Relaxed surfaces of Ti2Ni4Li5GaO12 (C2)

Miller indices refer to the conventional cell with roughly a = 5.1 Å, b = 8.8 Å, c = 9.6 Å, beta = 100.2°. A slab's termination, or an adsorbate's site, needn't be the most stable one. Unless it was free, the lattice is the bulk crystal's, which may come from another functional.

A (11-2) slab (6 Ga, 30 Li, 24 Ni, 72 O and 12 Ti atoms), relaxed in r2SCAN with the first 54 atoms held:
144
Lattice="10.0981 0 0 -0.8232 12.041 0 0 0 25.2543" pbc="T T F"
O 0.928 4.013 10.82
O 5.977 4.013 10.82
Li 0.031 11.415 10.889
Li 5.08 11.415 10.889
O -0.03 6.774 10.964
O 5.019 6.774 10.964
Li 0.01 2.137 11.196
Li 5.059 2.137 11.196
O 4.162 9.573 11.447
O 9.211 9.573 11.447
Ni 4.251 4.944 11.477
Ni 9.3 4.944 11.477
O 4.139 0.238 11.587
O 9.188 0.238 11.587
Ni 3.371 7.722 11.811
Ni 8.42 7.722 11.811
O 3.319 3.172 11.916
O 8.368 3.172 11.916
Ti 2.544 10.533 12.04
Ti 7.593 10.533 12.04
O 2.532 5.842 12.201
O 7.581 5.842 12.201
Li 2.527 1.27 12.33
Li 7.576 1.27 12.33
O 1.7 8.814 12.46
O 6.749 8.814 12.46
Ti 1.708 4.065 12.625
Ti 6.757 4.065 12.625
O 0.906 11.364 12.781
O 5.955 11.364 12.781
Li 0.891 6.876 12.903
Li 5.94 6.876 12.903
O 0.893 2.284 13.053
O 5.942 2.284 13.053
Ga 0.042 9.64 13.207
Ga 5.091 9.64 13.207
O 0.104 4.953 13.338
O 5.153 4.953 13.338
Ni 0.055 0.404 13.444
Ni 5.104 0.404 13.444
O 4.322 7.882 13.677
O 9.371 7.882 13.677
Ni 4.221 3.183 13.776
Ni 9.27 3.183 13.776
O 3.452 10.608 13.79
O 8.501 10.608 13.79
Li 3.386 5.983 14.065
Li 8.435 5.983 14.065
O 3.454 1.355 14.29
O 8.503 1.355 14.29
O 2.497 4.116 14.434
O 7.546 4.116 14.434
Li 2.558 8.757 14.359
Li 7.607 8.757 14.359
O 3.197 6.651 7.447
Li 8.19 1.795 7.51
O 8.242 6.648 7.453
Li 2.287 4.81 7.835
Li 7.346 4.877 7.861
O 2.338 0.046 8.026
O 7.375 0.128 7.988
O 6.703 2.846 8.09
Ni 1.658 7.509 8.128
Ni 6.704 7.515 8.132
O 1.56 2.922 8.16
O 0.747 5.805 8.486
O 5.794 5.801 8.486
Ni 0.717 10.354 8.531
Ni 5.774 10.376 8.504
Ti 1.062 1.26 8.675
O 0.075 8.527 8.675
O 5.133 8.549 8.668
Ti 5.982 1.259 8.752
Ti 4.193 6.703 8.941
Ti 9.254 6.717 8.943
Li 0.082 3.96 9.024
Li 5.105 3.952 8.999
O 4.259 11.493 8.984
O 9.299 11.483 8.967
O 9.292 1.92 9.134
O 4.289 1.955 9.307
O 3.411 4.922 9.558
O 8.455 4.912 9.556
Li 3.53 9.448 9.607
Li 8.577 9.454 9.605
Ga 3.458 0.199 9.65
Ga 8.528 0.19 9.659
O 2.636 7.657 9.873
O 7.683 7.657 9.874
Ni 2.61 3.075 9.968
Ni 7.655 3.078 9.976
O 1.838 10.515 10.173
O 6.879 10.529 10.156
Ni 1.683 5.862 10.337
Ni 6.731 5.864 10.339
O 1.77 1.233 10.373
O 6.825 1.229 10.38
Li 0.857 8.511 10.644
Li 5.903 8.512 10.636
Li 6.774 11.637 14.646
Li 1.721 11.656 14.638
Ni 1.743 2.261 14.927
Ni 6.794 2.271 14.926
O 1.621 6.905 14.877
O 6.62 6.928 14.861
O 0.749 9.655 15.076
O 5.88 9.677 15.059
Ni 0.808 5.025 15.3
Ni 5.879 5.069 15.287
O 0.791 0.465 15.37
O 5.844 0.475 15.371
Ti 0.023 7.868 15.601
Ti 4.994 7.991 15.592
Li 4.148 10.737 15.618
Li 9.19 10.73 15.624
O 0.002 3.175 15.673
O 5.059 3.214 15.685
O 9.245 6.175 15.926
O 4.188 6.278 16.201
O 3.516 8.902 16.17
Ti 4.277 1.418 16.321
Ti 9.332 1.439 16.314
Li 3.296 4.13 16.273
Li 8.385 4.244 16.296
O 8.495 8.671 16.28
Ga 7.561 6.894 16.525
O 2.524 11.649 16.577
O 7.573 11.616 16.586
Ga 2.376 6.722 16.652
Ni 1.915 9.812 16.694
Ni 6.963 9.789 16.739
O 2.674 2.299 16.766
O 7.726 2.32 16.766
Ni 1.761 0.605 17.129
Ni 6.823 0.609 17.125
O 1.797 5.062 17.077
O 6.807 5.259 17.119
O 6.118 8.045 17.23
O 1.17 8.069 17.183
Li 6.203 3.31 17.392
Li 1.139 3.321 17.462
O 0.226 1.467 17.808
O 5.291 1.484 17.803
Li 5.392 6.323 17.751

A (001) slab (4 Ga, 20 Li, 16 Ni, 48 O and 8 Ti atoms), relaxed in r2SCAN:
96
Lattice="5.0473 0 0 0 8.7462 0 0 0 33.8169" pbc="T T F"
O 4.01 8.452 6.628
O 2.726 5.286 7.049
Li 4.337 4.271 7.428
Ti 3.619 6.827 7.446
Ga 3.82 1.257 7.507
O 4.796 2.641 8.014
O 4.985 6.012 8.344
O 2.484 1.297 8.697
Ni 1.697 5.446 8.74
O 2.543 7.233 8.833
Li 0.967 2.052 9.403
Li 3.473 2.71 9.789
Ni 3.215 8.735 9.925
Li 3.855 5.907 9.975
Li 0.918 7.378 9.967
O 1.692 5.718 10.842
O 4.085 4.326 10.942
O 4.263 1.344 10.994
O 1.735 2.903 10.987
O 4.291 7.381 11.016
O 1.662 8.691 11.119
Ti 2.489 4.301 11.992
Ni 0.01 2.906 12.072
Ni 0.027 5.778 12.105
Ti 0.022 0.027 12.238
Ni 2.535 1.462 12.172
Ni 2.54 7.201 12.165
O 3.36 2.982 13.241
O 0.865 4.349 13.25
O 3.357 5.711 13.224
O 0.826 1.387 13.317
O 0.829 7.317 13.284
O 3.425 8.713 13.316
Li 1.652 2.923 14.519
Ni 4.241 4.344 14.506
Li 1.682 5.751 14.503
Li 4.171 7.217 14.528
Li 4.177 1.443 14.559
Ni 1.74 8.709 14.561
O 2.458 1.486 15.801
O 4.958 2.826 15.803
O 2.628 4.32 15.779
O 4.975 5.859 15.798
O 2.439 7.191 15.796
O 0.117 8.697 15.789
Ga 0.822 1.43 16.916
Ti 3.347 2.863 16.909
Li 0.816 4.335 16.891
Ga 3.341 5.803 16.901
Ti 0.816 7.236 16.908
Li 3.348 8.708 16.926
O 4.236 1.486 18.019
O 1.725 2.818 18.021
O 4.046 4.324 18.028
O 1.706 5.859 18.016
O 4.253 7.2 18.014
O 1.536 8.693 18.038
Li 2.482 1.378 19.314
Li 5.04 2.843 19.288
Ni 2.424 4.336 19.256
Li 5.034 5.816 19.258
Li 2.511 7.297 19.298
Ni 4.97 8.717 19.311
O 3.335 2.944 20.533
O 0.739 4.34 20.501
O 3.337 5.76 20.5
O 0.807 1.338 20.593
O 0.803 7.355 20.576
O 3.299 8.722 20.567
Ti 4.142 4.4 21.579
Ni 1.628 5.835 21.644
Ni 4.137 1.405 21.712
Ni 1.624 2.828 21.652
Ni 4.153 7.279 21.745
Ti 1.675 8.674 21.825
O 2.502 4.318 22.698
O 4.92 3.008 22.801
O 4.948 5.717 22.823
O 2.429 7.276 22.83
O 0.079 8.699 22.874
O 2.471 1.345 22.975
Li 0.308 1.534 23.842
Li 3.245 3.005 23.849
Ni 0.948 4.362 23.892
Li 0.691 7.083 24.027
Li 3.196 6.425 24.414
O 1.621 2.86 24.984
Ni 2.467 1.073 25.077
O 1.68 5.67 25.12
O 4.226 1.639 25.473
O 4.415 7.014 25.803
Ga 0.343 5.63 26.31
Ti 0.545 2.454 26.371
Li 4.874 8.644 26.389
O 1.437 0.913 26.768
O 0.154 4.078 27.188

A (021) slab (4 Ga, 20 Li, 16 Ni, 48 O and 8 Ti atoms), relaxed in r2SCAN with the first 45 atoms held:
96
Lattice="5.0473 0 0 0.8837 10.5113 0 0 0 30.3544" pbc="T T F"
O 4.223 0.464 11.592
Li 2.548 7.112 11.649
O 4.937 3.318 11.781
Ni 3.407 9.9 11.979
Ni 3.317 2.192 12.321
O 0.814 5.989 12.251
O 1.708 8.904 12.539
Ga 4.227 4.957 12.662
O 1.64 1.051 12.842
Li 5.049 7.726 12.995
O 2.594 3.971 13.174
Ti 0 0.001 13.317
O 3.32 6.545 13.465
Li 0.86 2.781 13.63
O 4.291 9.465 13.801
Ti 1.704 5.553 13.965
O 4.225 1.614 14.102
Ni 2.614 8.325 14.324
O 5.135 4.526 14.388
Ni 2.524 0.616 14.663
O 0.994 7.181 14.823
Li 3.405 3.398 14.975
O 1.706 10.051 15.051
Li 4.227 6.165 15.303
O 1.7 2.283 15.569
Li 5.071 8.931 15.626
O 2.414 5.138 15.758
Ni 5.047 1.208 15.955
O 3.337 7.808 16.227
Ni 0.794 4.012 16.297
O 3.348 0.212 16.516
Ga 1.704 6.776 16.638
O 4.163 2.871 16.818
Li 2.526 9.545 16.972
O 5.117 5.79 17.151
Ti 2.524 1.82 17.294
O 0.796 8.364 17.442
Li 3.383 4.601 17.607
O 0.884 0.773 17.778
Ti 4.227 7.372 17.941
O 1.701 3.433 18.079
Ni 5.137 10.144 18.301
O 2.611 6.345 18.365
Ni 5.047 2.436 18.64
O 3.517 9 18.8
Li 3.8 2.376 7.55
O 2.093 1.732 7.675
O 2.417 9.18 7.659
Li 4.623 5.408 7.929
Ni 0.856 8.193 8.095
O 3.289 4.177 8.32
Ni 0.859 0.427 8.392
O 4.313 7.117 8.5
Ga 1.682 3.133 8.764
O 5.039 9.797 8.854
Ti 3.442 8.736 9.135
O 4.981 2.132 9.165
Li 2.505 5.856 9.236
O 0.747 4.704 9.316
Li 3.386 0.891 9.789
O 1.756 7.59 9.766
Ti 4.178 3.688 10.014
O 2.584 10.298 10.124
O 2.553 2.708 10.448
Ni 5.115 6.554 10.365
Ni 0.887 9.289 10.695
O 3.516 5.354 10.833
O 4.212 8.252 11.025
Li 0.862 1.526 11.051
Li 1.682 4.325 11.426
O 3.333 1.356 18.994
Li 0.826 5.152 18.989
Li 1.722 7.977 19.249
Li 1.689 0.252 19.595
O 4.234 4.074 19.563
O 4.957 6.947 19.693
Ni 2.534 3.038 19.925
O 0.817 9.636 20.137
Ni 3.356 5.787 20.275
O 0.83 2.053 20.464
Ga 4.198 8.592 20.662
O 1.653 4.717 20.845
Li 4.138 0.824 21.111
O 2.672 7.553 21.225
Li 0.958 6.5 21.333
O 3.318 10.149 21.376
Ti 5.039 3.584 21.488
O 3.405 2.54 21.738
Ti 1.571 9.28 21.821
O 4.146 5.185 22.116
Ni 1.714 1.384 22.18
O 5.264 8.047 22.242
Ni 2.559 4.13 22.524
O 0.261 0.212 22.72
Li 3.868 6.934 22.691
O 1.005 3.129 22.948

A (11-3) slab (8 Ga, 40 Li, 32 Ni, 96 O and 16 Ti atoms), relaxed in r2SCAN with the first 64 atoms held:
192
Lattice="10.0981 0 0 1.6995 15.1037 0 0 0 24.9922" pbc="T T F"
O 1.742 12.869 10.982
O 6.791 12.869 10.982
O 1.709 1.553 11.118
O 6.758 1.553 11.118
Ti 2.524 3.384 11.111
Ti 7.574 3.384 11.111
O 3.348 5.212 11.107
O 8.397 5.212 11.107
Li 5.897 10.937 11.11
Li 10.946 10.937 11.11
Ni 2.571 14.737 11.067
Ni 7.62 14.737 11.067
Ni 4.187 7.13 11.159
Ni 9.236 7.13 11.159
O 4.978 9.015 11.23
O 10.027 9.015 11.23
Ni 5.037 2.261 12.029
Ni 10.086 2.261 12.029
O 0.92 4.085 12.009
O 5.969 4.085 12.009
Li 1.707 6.056 12.027
Li 6.756 6.056 12.027
O 2.516 8.044 12.041
O 7.565 8.044 12.041
Ti 3.36 9.814 12.028
Ti 8.409 9.814 12.028
O 4.132 11.617 11.988
O 9.181 11.617 11.988
Li 5.052 13.555 12.043
Li 10.101 13.555 12.043
O 4.271 0.364 12.109
O 9.32 0.364 12.109
O 3.313 3.018 12.883
O 8.362 3.018 12.883
O 1.722 10.452 12.939
O 6.772 10.452 12.939
Li 2.52 12.451 12.948
Li 7.569 12.451 12.948
Ni 2.545 1.119 12.962
Ni 7.594 1.119 12.962
Li 4.203 4.92 12.953
Li 9.252 4.92 12.953
O 5.139 6.857 13.012
O 10.188 6.857 13.012
Ga 5.907 8.676 12.958
Ga 10.956 8.676 12.958
O 3.312 14.397 12.982
O 8.361 14.397 12.982
O 4.268 9.485 13.748
O 9.317 9.485 13.748
Ni 5.097 11.352 13.834
Ni 10.146 11.352 13.834
Ti 0.002 -0.001 13.878
Ti 5.051 -0.001 13.878
O 0.825 1.827 13.873
O 5.874 1.827 13.873
Ni 1.665 3.746 13.925
Ni 6.714 3.746 13.925
Li 3.374 7.552 13.877
Li 8.423 7.552 13.877
O 5.935 13.272 13.885
O 10.984 13.272 13.885
O 2.455 5.63 13.997
O 7.504 5.63 13.997
O 4.867 2.172 7.372
O 9.916 2.172 7.372
O 3.033 9.717 7.413
O 8.082 9.717 7.413
Li 3.806 11.413 7.447
Li 8.855 11.413 7.447
Li 0.634 3.936 7.486
Li 5.683 3.936 7.486
O 1.536 6.158 7.452
O 6.585 6.158 7.452
Ni 2.392 7.985 7.518
Ni 7.441 7.985 7.518
O 5.27 13.865 7.465
O 10.319 13.865 7.465
Ga 4.097 0.547 7.674
Ga 9.146 0.547 7.674
O 2.543 1.189 8.384
O 7.592 1.189 8.384
Ni 3.396 2.973 8.401
Ni 8.445 2.973 8.401
O 4.254 4.937 8.375
O 9.303 4.937 8.375
O 5.788 8.528 8.447
O 10.837 8.528 8.447
Li 3.487 14.482 8.422
Li 8.536 14.482 8.422
Ti 5.19 6.72 8.525
Ti 10.239 6.72 8.525
Ni 1.618 10.433 8.492
Ni 6.667 10.433 8.492
O 2.451 12.334 8.458
O 7.5 12.334 8.458
Li 0.938 1.809 9.095
Li 5.987 1.809 9.095
Li 4.132 9.397 9.068
Li 9.181 9.397 9.068
Ti 5.907 13.179 9.085
Ti 10.957 13.179 9.085
Ni 2.537 5.624 9.192
Ni 7.586 5.624 9.192
O 3.424 7.427 9.178
O 8.473 7.427 9.178
O 4.995 11.434 9.153
O 10.044 11.434 9.153
O 1.711 15.001 9.243
O 6.76 15.001 9.243
O 1.733 3.76 9.332
O 6.782 3.76 9.332
Li 3.317 0.684 10.225
Li 8.366 0.684 10.225
Ni 5.067 4.487 10.208
Ni 10.116 4.487 10.208
O 0.821 6.383 10.218
O 5.87 6.383 10.218
Li 1.665 8.348 10.236
Li 6.714 8.348 10.236
Ga 3.371 12.102 10.19
Ga 8.42 12.102 10.19
O 4.273 13.826 10.153
O 9.322 13.826 10.153
O 4.138 2.691 10.269
O 9.187 2.691 10.269
O 2.591 10.234 10.285
O 7.641 10.234 10.285
Li 4.248 2.719 14.636
Li 9.297 2.719 14.636
O 1.629 8.219 14.742
O 6.678 8.219 14.742
Li 2.553 10.116 14.743
Li 7.602 10.116 14.743
O 3.429 0.703 14.759
O 8.478 0.703 14.759
O 5.006 4.668 14.839
O 10.055 4.668 14.839
Ti 0.87 6.399 14.765
Ti 5.919 6.399 14.765
O 3.41 12.107 14.789
O 8.459 12.107 14.789
Ni 4.208 13.999 14.776
Ni 9.257 13.999 14.776
O 2.481 14.745 15.704
O 7.53 14.745 15.704
Li 1.588 1.533 15.778
Li 6.637 1.533 15.778
O 2.531 3.421 15.778
O 7.58 3.421 15.778
O 4.287 7.055 15.837
O 9.336 7.055 15.838
O 5.858 11.059 15.842
O 10.907 11.059 15.842
Ni 1.695 12.862 15.799
Ni 6.744 12.862 15.799
Ga 3.4 5.321 15.906
Ga 8.449 5.321 15.906
Li 5.156 9.093 15.91
Li 10.205 9.094 15.91
O 1.753 6.102 16.515
O 6.802 6.103 16.515
Ni 2.623 8.036 16.525
Ni 7.672 8.036 16.525
Ti 4.093 11.747 16.465
Ti 9.142 11.747 16.465
Ni 4.142 0.377 16.605
Ni 9.191 0.377 16.605
O 5.014 2.225 16.575
O 10.063 2.225 16.575
Li 0.769 4.205 16.622
Li 5.818 4.205 16.622
O 3.494 9.952 16.553
O 8.543 9.952 16.553
O 5.034 13.568 16.624
O 10.083 13.568 16.624
Ti 3.513 2.853 17.258
Ti 8.562 2.853 17.258
Li 5.46 7.061 17.548
Li 10.509 7.061 17.548
Ni 1.847 10.495 17.486
Ni 6.896 10.495 17.486
Li 3.552 14.46 17.491
Li 8.601 14.46 17.491
O 4.073 4.597 17.602
O 9.122 4.597 17.602
O 1.21 8.755 17.593
O 6.259 8.755 17.593
O 2.71 12.338 17.55
O 7.76 12.338 17.55
O 2.693 1.236 17.673
O 7.742 1.236 17.673
